Relaxed crystal structures

Mo3O8 (P21/c), relaxed in r2SCAN+U:
{"group": "P2_1/c", "cell": {"a": 6.112, "b": 5.782, "c": 9.873, "beta": 88.62}, "sites": [["Mo", "2a", 0, 0, 0], ["Mo", "4e", 0.715, 0.992, 0.3333], ["O", "4e", 0.791, 1.0011, 0.1562], ["O", "4e", 0.8369, 0.2669, 0.9115], ["O", "4e", 0.8156, 0.7725, 0.9062], ["O", "4e", 0.4372, 0.0058, 0.3495]]}

Mo2O5 (C2/m), relaxed in r2SCAN+U:
{"group": "C2/m", "cell": {"a": 9.829, "b": 5.907, "c": 13.15, "beta": 104.85}, "sites": [["Mo", "4i", 0.0878, 0, 0.1445], ["Mo", "4i", 0.1621, 0, 0.585], ["Mo", "4i", 0.4616, 0, 0.2845], ["O", "2a", 0, 0, 0], ["O", "4i", 0.0978, 0, 0.4493], ["O", "4i", 0.2699, 0, 0.1619], ["O", "4i", 0.3493, 0, 0.6074], ["O", "8j", 0.0373, 0.2443, 0.1994], ["O", "8j", 0.1297, 0.2553, 0.6487]]}

Mo5O14 (P2/m), relaxed in r2SCAN+U:
{"group": "P2/m", "cell": {"a": 9.575, "b": 5.565, "c": 11.173, "beta": 106.71}, "sites": [["Mo", "1a", 0, 0, 0], ["Mo", "1e", 0.5, 0.5, 0], ["Mo", "2m", 0.2157, 0, 0.6295], ["Mo", "2m", 0.399, 0, 0.1891], ["Mo", "2n", 0.1026, 0.5, 0.8129], ["Mo", "2n", 0.2823, 0.5, 0.37], ["O", "2m", 0.1538, 0, 0.4705], ["O", "2m", 0.1967, 0, 0.0915], ["O", "2m", 0.4135, 0, 0.6813], ["O", "2n", 0.0874, 0.5, 0.3247], ["O", "2n", 0.29, 0.5, 0.9012], ["O", "2n", 0.3493, 0.5, 0.5289], ["O", "4o", 0.0418, 0.2563, 0.8921], ["O", "4o", 0.1545, 0.2573, 0.6933], ["O", "4o", 0.3405, 0.2411, 0.3034], ["O", "4o", 0.4501, 0.2404, 0.1059]]}

Mo4O11 (Pc), relaxed in r2SCAN+U:
{"group": "Pc", "cell": {"a": 8.87, "b": 5.643, "c": 9.406, "beta": 106.11}, "sites": [["Mo", "2a", 0, 0.2496, 0], ["Mo", "2a", 0.7681, 0.2528, 0.2795], ["Mo", "2a", 0.5388, 0.2639, 0.5447], ["Mo", "2a", 0.2171, 0.2325, 0.7088], ["O", "2a", 0.8438, 0.4833, 0.874], ["O", "2a", 0.8864, 0.2435, 0.151], ["O", "2a", 0.8773, 0.9633, 0.9093], ["O", "2a", 0.5877, 0.242, 0.3733], ["O", "2a", 0.608, 0.4588, 0.1261], ["O", "2a", 0.6389, -0.0315, 0.1576], ["O", "2a", 0.3371, 0.2384, 0.5151], ["O", "2a", 0.1072, 0.2374, 0.8459], ["O", "2a", 0.1159, 0.5248, 0.0945], ["O", "2a", 0.1742, 0.0605, 0.1374], ["O", "2a", 0.4064, 0.2765, 0.8107]]}

Mo10O27 (P2/m), relaxed in r2SCAN+U:
{"group": "P2/m", "cell": {"a": 9.71, "b": 5.569, "c": 22.435, "beta": 90.04}, "sites": [["Mo", "2m", 0.0027, 0, 0.0835], ["Mo", "2m", 0.0048, 0, 0.3528], ["Mo", "2m", 0.3282, 0, 0.8235], ["Mo", "2m", 0.3339, 0, 0.5619], ["Mo", "2m", 0.336, 0, 0.2639], ["Mo", "2n", 0.1628, 0.5, 0.7339], ["Mo", "2n", 0.1657, 0.5, 0.1752], ["Mo", "2n", 0.1678, 0.5, 0.4389], ["Mo", "2n", 0.4939, 0.5, 0.9166], ["Mo", "2n", 0.4974, 0.5, 0.6484], ["O", "1a", 0, 0, 0], ["O", "1e", 0.5, 0.5, 0], ["O", "2m", 0.1638, 0, 0.5914], ["O", "2m", 0.1658, 0, 0.3134], ["O", "2m", 0.1676, 0, 0.89], ["O", "2m", 0.331, 0, 0.486], ["O", "2m", 0.4929, 0, 0.791], ["O", "2n", 0.0051, 0.5, 0.2107], ["O", "2n", 0.1733, 0.5, 0.5148], ["O", "2n", 0.3352, 0.5, 0.6867], ["O", "2n", 0.3365, 0.5, 0.4078], ["O", "2n", 0.3405, 0.5, 0.1114], ["O", "4o", 0.076, 0.2429, 0.6884], ["O", "4o", 0.0785, 0.2403, 0.4121], ["O", "4o", 0.0947, 0.2551, 0.1087], ["O", "4o", 0.2475, 0.2563, 0.2116], ["O", "4o", 0.2504, 0.2442, 0.7871], ["O", "4o", 0.4081, 0.2455, 0.8916], ["O", "4o", 0.4225, 0.2569, 0.3096], ["O", "4o", 0.4228, 0.259, 0.5895]]}

Mo8O21 (R-3m), relaxed in r2SCAN+U:
{"group": "R-3m", "cell": {"a": 5.652, "c": 54.142}, "sites": [["Mo", "6c", 0, 0, 0.7374], ["Mo", "6c", 0, 0, 0.4393], ["Mo", "6c", 0, 0, 0.0347], ["Mo", "6c", 0, 0, 0.1412], ["O", "3a", 0, 0, 0], ["O", "18h", 0.8337, 0.1663, 0.0459], ["O", "18h", 0.4932, 0.5068, 0.0893], ["O", "18h", 0.1718, 0.8282, 0.1298], ["O", "6c", 0, 0, 0.1727]]}

MoO2 (P42/mnm), relaxed in HSE06:
{"group": "P4_2/mnm", "cell": {"a": 4.834, "c": 2.851}, "sites": [["Mo", "2a", 0, 0, 0], ["O", "4f", 0.2871, 0.2871, 0]]}
